Relaxed structures from a DFT study of interstitial Fe at the 90° Shockley partial in Si (Fd-3m)

They can include metastable forms and reference structures, such as a clean host or a free molecule. Learned potentials proposed many of the starting structures, and made any amorphous part.

The defect in the dipole's cell (FeSi576, charge -1, net moment 1.1 μB), relaxed in r2SCAN:
577
Lattice="18.8602 -18.9094 0.0129 21.0645 18.9094 -0.0214 0 0 15.3992" pbc="T T T"
Si 19.644 -16.15 0.02
Si 21.832 -15.349 0.021
Si 15.076 -12.998 0.011
Si 21.738 -12.992 0.014
Si 17.295 -12.201 0.017
Si 23.923 -12.163 0.012
Si 10.545 -9.856 0.017
Si 17.26 -9.837 0.013
Si 23.892 -9.823 0.007
Si 19.484 -9.051 0.011
Si 19.513 -6.692 0.011
Si 8.262 -5.88 0.011
Si 15.066 -5.897 0.005
Si 21.738 -5.9 0.007
Si 28.321 -5.949 0.018
Si 28.347 -3.61 0.022
Si 15.167 -3.533 0.004
Si 21.842 -3.542 0.006
Si 3.682 -2.756 0.021
Si 17.437 -2.756 0.004
Si 24.074 -2.75 -0.003
Si 17.743 -0.409 0.012
Si 1.087 0.396 0.03
Si 20.267 2.748 0.005
Si 7.346 2.792 0.002
Si 13.753 2.892 0.016
Si 29.312 3.438 0.047
Si 22.513 3.547 0.005
Si 15.963 3.602 0.006
Si 29.357 5.834 0.024
Si 16.022 5.938 0.008
Si 22.623 5.904 0.004
Si 18.232 6.71 0.003
Si 24.865 6.682 0.007
Si 31.6 6.657 -0.006
Si 24.897 9.048 0.004
Si 11.644 9.062 -0.012
Si 18.251 9.057 0.005
Si 13.85 9.824 0.023
Si 20.46 9.848 -0.001
Si 27.131 9.832 0.015
Si 20.424 12.203 -0.004
Si 27.106 12.207 0.003
Si 16.018 12.943 -0.012
Si 22.633 12.995 -0.004
Si 22.539 15.354 -0.006
Si 18.111 16.117 -0.008
Si 30.554 -2.892 0.134
Si 3.353 -0.397 0.082
Si 7.636 0.429 0.072
Si 13.824 12.157 0.053
Si 13.356 0.609 0.262
Si 31.058 -0.648 0.582
Si 11.143 0.616 1.255
Si 33.243 -0.683 1.537
Si 11.723 -3.426 1.806
Si 10.586 2.867 1.759
Si 16.322 -16.147 1.947
Si 18.525 -15.347 1.947
Si 18.423 -12.989 1.94
Si 25.026 -12.959 1.923
Si 13.913 -12.254 1.941
Si 20.63 -12.198 1.937
Si 13.893 -9.862 1.931
Si 20.594 -9.841 1.933
Si 27.185 -9.82 1.905
Si 16.131 -9.061 1.94
Si 29.404 -9.097 1.924
Si 9.429 -9.037 1.946
Si 22.801 -9.042 1.934
Si 29.393 -6.778 1.93
Si 16.163 -6.687 1.941
Si 22.825 -6.691 1.931
Si 9.436 -6.635 1.932
Si 18.408 -5.906 1.936
Si 25.04 -5.909 1.924
Si 11.686 -5.825 1.87
Si 25.125 -3.556 1.925
Si 18.513 -3.545 1.939
Si 33.741 -2.913 1.942
Si 14.057 -2.703 1.908
Si 20.759 -2.749 1.928
Si 21.045 -0.399 1.911
Si 27.598 -0.429 1.879
Si 23.312 0.393 1.86
Si 37.715 0.402 1.918
Fe 33.639 1.492 1.867
Si 23.62 2.741 1.918
Si 4.081 2.761 1.935
Si 16.977 2.753 1.936
Si 19.201 3.546 1.932
Si 25.908 3.493 1.916
Si 6.232 3.609 1.906
Si 12.721 3.728 1.921
Si 32.723 5.848 1.923
Si 19.304 5.901 1.928
Si 25.989 5.869 1.922
Si 12.741 6.036 1.929
Si 14.956 6.738 1.933
Si 21.528 6.698 1.928
Si 8.344 6.767 1.861
Si 28.267 9.032 1.94
Si 14.956 9.066 1.944
Si 21.56 9.057 1.927
Si 17.155 9.849 1.929
Si 23.784 9.848 1.927
Si 17.117 12.193 1.927
Si 23.758 12.212 1.925
Si 19.313 12.982 1.925
Si 25.982 13.011 1.928
Si 19.217 15.33 1.919
Si 21.399 16.143 1.918
Si 21.086 18.503 1.926
Si 31.587 -6.013 2.015
Si 4.837 -3.533 1.95
Si 27.341 -2.787 1.952
Si 7.061 -2.704 1.958
Si 14.538 -0.377 2.008
Si 4.484 0.415 2.002
Si 16.753 0.4 1.96
Si 32.617 3.477 2.032
Si 28.247 6.634 1.962
Si 31.556 -3.687 2.077
Si 6.797 -0.338 2.108
Si 30.317 2.649 2.053
Si 29.802 0.326 2.301
Si 11.242 -0.343 3.462
Si 34.333 0.355 3.737
Si 9.475 3.684 3.694
Si 26.087 -9.068 3.838
Si 12.774 -9.032 3.849
Si 26.085 -6.74 3.848
Si 12.792 -6.634 3.825
Si 21.837 -3.548 3.85
Si 24.061 -2.757 3.845
Si 10.662 -2.648 3.754
Si 24.284 -0.404 3.821
Si 36.612 -0.421 3.809
Si 1.107 0.405 3.849
Si 26.499 0.37 3.772
Si 13.695 2.781 3.827
Si 22.525 3.543 3.845
Si 22.633 5.905 3.847
Si 9.454 6.009 3.763
Si 24.878 6.686 3.844
Si 18.241 9.039 3.85
Si 24.914 9.061 3.846
Si 27.149 12.255 3.848
Si 22.623 12.986 3.848
Si 22.522 15.343 3.843
Si 18.118 16.139 3.844
Si 19.651 -16.145 3.872
Si 21.837 -15.341 3.871
Si 15.08 -12.997 3.866
Si 21.735 -12.991 3.863
Si 17.298 -12.201 3.864
Si 23.927 -12.193 3.857
Si 10.544 -9.863 3.869
Si 17.265 -9.841 3.86
Si 23.887 -9.85 3.855
Si 19.488 -9.055 3.858
Si 19.516 -6.697 3.856
Si 28.301 -6.04 3.851
Si 15.051 -5.872 3.864
Si 21.738 -5.901 3.854
Si 8.324 -5.801 3.866
Si 28.319 -3.732 3.858
Si 34.821 -3.605 3.895
Si 15.127 -3.496 3.869
Si 8.314 -3.387 3.855
Si 3.658 -2.765 3.866
Si 17.416 -2.744 3.865
Si 3.339 -0.404 3.872
Si 17.728 -0.397 3.92
Si 13.439 0.423 3.899
Si 19.994 0.397 3.87
Si 20.278 2.747 3.854
Si 26.958 2.699 3.887
Si 34.019 2.752 3.908
Si 7.301 2.894 3.857
Si 15.912 3.552 3.856
Si 36.234 3.555 3.854
Si 29.35 5.822 3.916
Si 16 5.904 3.857
Si 31.6 6.645 3.866
Si 18.215 6.688 3.852
Si 11.647 6.772 3.851
Si 11.639 9.093 3.857
Si 13.858 9.818 3.875
Si 20.45 9.837 3.853
Si 27.151 9.863 3.856
Si 13.839 12.141 3.906
Si 20.417 12.191 3.851
Si 16.019 12.959 3.862
Si 30.456 -2.873 4.018
Si 29.28 3.423 3.999
Si 7.71 0.604 4.124
Si 29.901 -0.621 4.514
Si 9.915 0.607 5.123
Si 27.687 -0.612 5.514
Si 10.454 2.852 5.626
Si 11.713 -3.435 5.739
Si 33.413 -0.416 5.714
Si 37.724 0.401 5.724
Si 8.36 6.75 5.713
Si 16.317 -16.15 5.796
Si 18.521 -15.353 5.8
Si 18.417 -12.994 5.793
Si 25.026 -12.943 5.796
Si 13.938 -12.206 5.787
Si 20.625 -12.205 5.79
Si 13.911 -9.832 5.773
Si 20.586 -9.849 5.786
Si 27.194 -9.827 5.758
Si 22.793 -9.057 5.779
Si 29.4 -9.064 5.792
Si 9.427 -9.041 5.795
Si 16.146 -9.049 5.783
Si 16.175 -6.683 5.779
Si 22.81 -6.71 5.78
Si 29.393 -6.741 5.799
Si 9.434 -6.642 5.788
Si 31.599 -6 5.84
Si 18.417 -5.906 5.78
Si 25.02 -5.94 5.773
Si 11.681 -5.832 5.764
Si 25.078 -3.604 5.774
Si 4.822 -3.549 5.782
Si 18.524 -3.549 5.778
Si 27.289 -2.894 5.763
Si 20.77 -2.75 5.777
Si 33.699 -2.784 5.79
Si 7.031 -2.707 5.772
Si 14.019 -2.697 5.818
Si 21.06 -0.403 5.789
Si 4.323 0.409 5.824
Si 16.594 0.406 5.844
Si 23.293 0.406 5.769
Si 16.964 2.747 5.783
Si 4.084 2.774 5.784
Si 23.593 2.754 5.784
Si 19.197 3.54 5.776
Si 25.857 3.532 5.789
Si 32.838 3.515 5.816
Si 6.241 3.631 5.801
Si 12.668 3.582 5.753
Si 12.709 5.927 5.761
Si 19.303 5.898 5.776
Si 25.973 5.896 5.781
Si 32.779 5.886 5.784
Si 14.922 6.694 5.782
Si 21.529 6.689 5.774
Si 28.227 6.669 5.811
Si 14.939 9.034 5.797
Si 21.56 9.049 5.775
Si 28.259 9.053 5.789
Si 17.147 9.816 5.776
Si 23.785 9.836 5.773
Si 17.121 12.159 5.773
Si 23.754 12.201 5.77
Si 19.308 12.984 5.774
Si 25.974 12.996 5.772
Si 19.22 15.34 5.772
Si 21.407 16.147 5.771
Si 21.121 18.512 5.755
Si 31.575 -3.676 5.891
Si 6.532 -0.372 5.884
Si 14.273 -0.337 5.945
Si 30.617 2.679 5.89
Si 31.223 0.373 6.158
Si 9.82 -0.372 7.309
Si 26.763 0.335 7.529
Si 10.413 -2.68 7.596
Si 24.443 -0.408 7.634
Si 34.516 0.375 7.607
Si 9.473 3.676 7.586
Si 9.446 5.999 7.64
Si 19.651 -16.147 7.725
Si 21.838 -15.346 7.723
Si 15.07 -12.997 7.717
Si 21.742 -12.988 7.715
Si 17.292 -12.202 7.718
Si 23.926 -12.159 7.712
Si 10.547 -9.859 7.721
Si 17.259 -9.838 7.713
Si 23.897 -9.817 7.707
Si 12.782 -9.051 7.7
Si 19.484 -9.052 7.711
Si 26.105 -9.036 7.684
Si 12.813 -6.668 7.676
Si 19.512 -6.692 7.71
Si 26.121 -6.696 7.697
Si 8.261 -5.879 7.712
Si 15.066 -5.897 7.705
Si 21.738 -5.9 7.706
Si 28.334 -5.93 7.719
Si 28.375 -3.584 7.725
Si 34.805 -3.631 7.687
Si 8.189 -3.506 7.699
Si 15.166 -3.533 7.704
Si 21.841 -3.542 7.706
Si 3.683 -2.756 7.723
Si 17.436 -2.757 7.703
Si 24.074 -2.75 7.696
Si 17.742 -0.409 7.712
Si 36.727 -0.409 7.667
Si 1.096 0.399 7.739
Si 19.976 0.4 7.693
Si 20.264 2.748 7.707
Si 27.018 2.695 7.667
Si 34.011 2.707 7.731
Si 7.348 2.792 7.7
Si 13.753 2.891 7.715
Si 29.324 3.436 7.75
Si 22.508 3.547 7.708
Si 36.224 3.548 7.707
Si 15.962 3.602 7.705
Si 29.361 5.833 7.722
Si 16.022 5.937 7.707
Si 22.623 5.904 7.704
Si 11.651 6.739 7.681
Si 18.232 6.709 7.702
Si 24.865 6.683 7.707
Si 31.605 6.652 7.704
Si 24.896 9.049 7.704
Si 11.645 9.062 7.688
Si 18.251 9.056 7.704
Si 13.851 9.824 7.722
Si 20.46 9.848 7.7
Si 27.13 9.832 7.715
Si 20.424 12.203 7.699
Si 27.106 12.207 7.702
Si 16.019 12.943 7.688
Si 22.633 12.995 7.697
Si 22.539 15.354 7.696
Si 18.103 16.135 7.691
Si 30.59 -2.854 7.849
Si 3.358 -0.396 7.786
Si 7.636 0.429 7.772
Si 13.825 12.158 7.753
Si 13.356 0.609 7.961
Si 31.131 -0.609 8.345
Si 11.143 0.615 8.954
Si 33.333 -0.604 9.358
Si 11.722 -3.425 9.506
Si 10.586 2.867 9.458
Si 16.323 -16.147 9.645
Si 18.526 -15.345 9.647
Si 18.423 -12.989 9.64
Si 25.028 -12.957 9.622
Si 13.894 -12.255 9.64
Si 20.63 -12.197 9.637
Si 13.89 -9.863 9.631
Si 20.594 -9.841 9.633
Si 27.186 -9.818 9.605
Si 16.128 -9.063 9.64
Si 29.405 -9.095 9.623
Si 9.429 -9.035 9.645
Si 22.802 -9.04 9.633
Si 29.396 -6.776 9.629
Si 16.162 -6.688 9.641
Si 22.826 -6.69 9.63
Si 9.436 -6.633 9.632
Si 18.406 -5.907 9.636
Si 25.042 -5.907 9.622
Si 11.686 -5.823 9.57
Si 25.128 -3.554 9.623
Si 18.511 -3.545 9.638
Si 33.742 -2.894 9.629
Si 14.057 -2.703 9.608
Si 20.758 -2.75 9.627
Si 21.044 -0.4 9.611
Si 27.596 -0.425 9.573
Si 23.311 0.394 9.56
Si 37.708 0.402 9.622
Si 23.621 2.741 9.618
Si 4.088 2.762 9.634
Si 16.975 2.753 9.636
Si 32.729 3.388 9.643
Si 19.198 3.546 9.633
Si 25.911 3.494 9.616
Si 6.237 3.61 9.605
Si 12.721 3.728 9.62
Si 32.718 5.803 9.624
Si 19.304 5.901 9.629
Si 25.99 5.87 9.621
Si 12.741 6.035 9.629
Si 14.956 6.736 9.632
Si 21.527 6.698 9.628
Si 8.346 6.769 9.561
Si 28.268 9.032 9.639
Si 14.957 9.064 9.642
Si 21.56 9.057 9.627
Si 17.156 9.847 9.628
Si 23.784 9.848 9.627
Si 17.117 12.19 9.626
Si 23.759 12.212 9.625
Si 19.309 12.989 9.623
Si 25.982 13.01 9.628
Si 19.209 15.339 9.618
Si 21.396 16.143 9.618
Si 21.083 18.503 9.629
Si 31.59 -6.012 9.715
Si 4.838 -3.533 9.65
Si 27.345 -2.783 9.65
Si 7.062 -2.704 9.658
Si 14.537 -0.376 9.708
Si 4.489 0.415 9.704
Si 16.753 0.4 9.66
Si 30.378 2.649 9.733
Si 28.249 6.634 9.66
Si 31.569 -3.688 9.781
Si 6.8 -0.337 9.809
Si 29.794 0.341 9.998
Si 11.242 -0.342 11.162
Si 34.242 0.338 11.373
Si 9.476 3.683 11.394
Si 26.087 -9.068 11.537
Si 12.774 -9.031 11.548
Si 26.085 -6.741 11.546
Si 12.792 -6.633 11.525
Si 28.301 -6.04 11.549
Si 21.836 -3.549 11.548
Si 24.06 -2.756 11.542
Si 10.663 -2.648 11.454
Si 24.286 -0.403 11.52
Si 36.56 -0.417 11.49
Si 1.107 0.403 11.548
Si 26.503 0.373 11.47
Si 33.982 2.704 11.54
Si 13.694 2.781 11.527
Si 22.525 3.542 11.544
Si 36.21 3.529 11.541
Si 22.634 5.904 11.547
Si 9.454 6.008 11.463
Si 24.878 6.686 11.543
Si 11.647 6.771 11.55
Si 18.24 9.038 11.55
Si 24.914 9.061 11.546
Si 20.415 12.192 11.547
Si 27.149 12.254 11.548
Si 22.622 12.986 11.547
Si 22.521 15.342 11.542
Si 18.101 16.145 11.541
Si 19.66 -16.146 11.565
Si 21.843 -15.341 11.568
Si 15.063 -13.014 11.56
Si 21.737 -12.991 11.562
Si 17.287 -12.215 11.562
Si 23.928 -12.193 11.556
Si 10.546 -9.866 11.564
Si 17.258 -9.85 11.559
Si 23.888 -9.85 11.554
Si 19.483 -9.061 11.557
Si 19.513 -6.701 11.555
Si 15.051 -5.872 11.563
Si 21.736 -5.903 11.553
Si 8.323 -5.8 11.565
Si 28.32 -3.733 11.555
Si 34.809 -3.613 11.582
Si 15.126 -3.496 11.569
Si 8.314 -3.386 11.555
Si 3.657 -2.766 11.565
Si 17.416 -2.744 11.565
Si 3.34 -0.405 11.571
Si 17.728 -0.397 11.62
Si 13.439 0.423 11.599
Si 19.994 0.397 11.57
Si 20.278 2.747 11.553
Si 26.98 2.7 11.576
Si 7.303 2.894 11.557
Si 15.911 3.552 11.557
Si 29.354 5.825 11.615
Si 16 5.904 11.557
Si 31.603 6.641 11.554
Si 18.214 6.688 11.552
Si 11.639 9.091 11.556
Si 13.858 9.813 11.574
Si 20.449 9.837 11.551
Si 27.151 9.863 11.556
Si 13.839 12.135 11.604
Si 16.017 12.955 11.56
Si 30.456 -2.874 11.713
Si 29.314 3.427 11.679
Si 7.712 0.604 11.825
Si 29.895 -0.62 12.196
Si 9.916 0.608 12.824
Si 27.688 -0.615 13.213
Si 10.453 2.852 13.327
Si 11.713 -3.435 13.439
Si 33.395 -0.429 13.402
Si 37.699 0.388 13.412
Si 8.359 6.747 13.412
Si 21.105 18.507 13.443
Si 16.323 -16.159 13.477
Si 18.524 -15.357 13.486
Si 18.415 -12.999 13.489
Si 25.025 -12.944 13.495
Si 13.938 -12.208 13.484
Si 20.623 -12.207 13.488
Si 20.584 -9.852 13.485
Si 13.911 -9.833 13.471
Si 27.192 -9.829 13.457
Si 22.791 -9.059 13.478
Si 29.398 -9.068 13.49
Si 9.427 -9.041 13.489
Si 16.146 -9.05 13.482
Si 16.175 -6.684 13.478
Si 22.808 -6.712 13.479
Si 29.39 -6.746 13.497
Si 9.435 -6.642 13.486
Si 31.596 -6.008 13.536
Si 18.417 -5.907 13.48
Si 25.018 -5.942 13.471
Si 11.681 -5.832 13.463
Si 25.073 -3.605 13.471
Si 4.822 -3.55 13.481
Si 18.525 -3.55 13.478
Si 27.283 -2.897 13.458
Si 20.771 -2.75 13.476
Si 33.693 -2.791 13.483
Si 7.031 -2.707 13.471
Si 14.019 -2.697 13.518
Si 21.062 -0.403 13.488
Si 4.324 0.408 13.522
Si 16.594 0.406 13.544
Si 23.296 0.406 13.468
Si 16.965 2.747 13.483
Si 4.084 2.773 13.483
Si 23.599 2.754 13.478
Si 19.197 3.54 13.475
Si 25.867 3.531 13.478
Si 32.837 3.518 13.489
Si 6.241 3.63 13.5
Si 12.667 3.582 13.454
Si 12.709 5.927 13.461
Si 19.303 5.898 13.476
Si 25.974 5.896 13.479
Si 32.778 5.89 13.474
Si 14.922 6.693 13.483
Si 21.529 6.689 13.473
Si 28.227 6.669 13.509
Si 14.939 9.033 13.497
Si 21.56 9.049 13.473
Si 28.259 9.053 13.488
Si 17.146 9.816 13.476
Si 23.784 9.836 13.473
Si 17.119 12.158 13.472
Si 23.753 12.2 13.469
Si 19.307 12.983 13.469
Si 25.974 12.995 13.471
Si 19.216 15.338 13.463
Si 21.404 16.144 13.468
Si 31.569 -3.687 13.584
Si 6.532 -0.372 13.583
Si 14.273 -0.336 13.645
Si 30.617 2.682 13.593
Si 31.207 0.372 13.838
Si 9.82 -0.372 15.01
Si 26.767 0.332 15.231
Si 10.413 -2.68 15.296
Si 24.445 -0.409 15.335
Si 34.545 0.361 15.254
Si 9.471 3.676 15.287
Si 9.445 5.999 15.34
Si 12.783 -9.052 15.398
Si 26.099 -9.044 15.383
Si 12.813 -6.668 15.375
Si 26.111 -6.707 15.397
Si 34.804 -3.63 15.385
Si 8.189 -3.507 15.399
Si 36.735 -0.435 15.37
Si 19.977 0.4 15.392
Si 27.012 2.694 15.364
Si 34.056 2.722 15.362
Si 36.258 3.547 15.386
Si 11.65 6.739 15.381
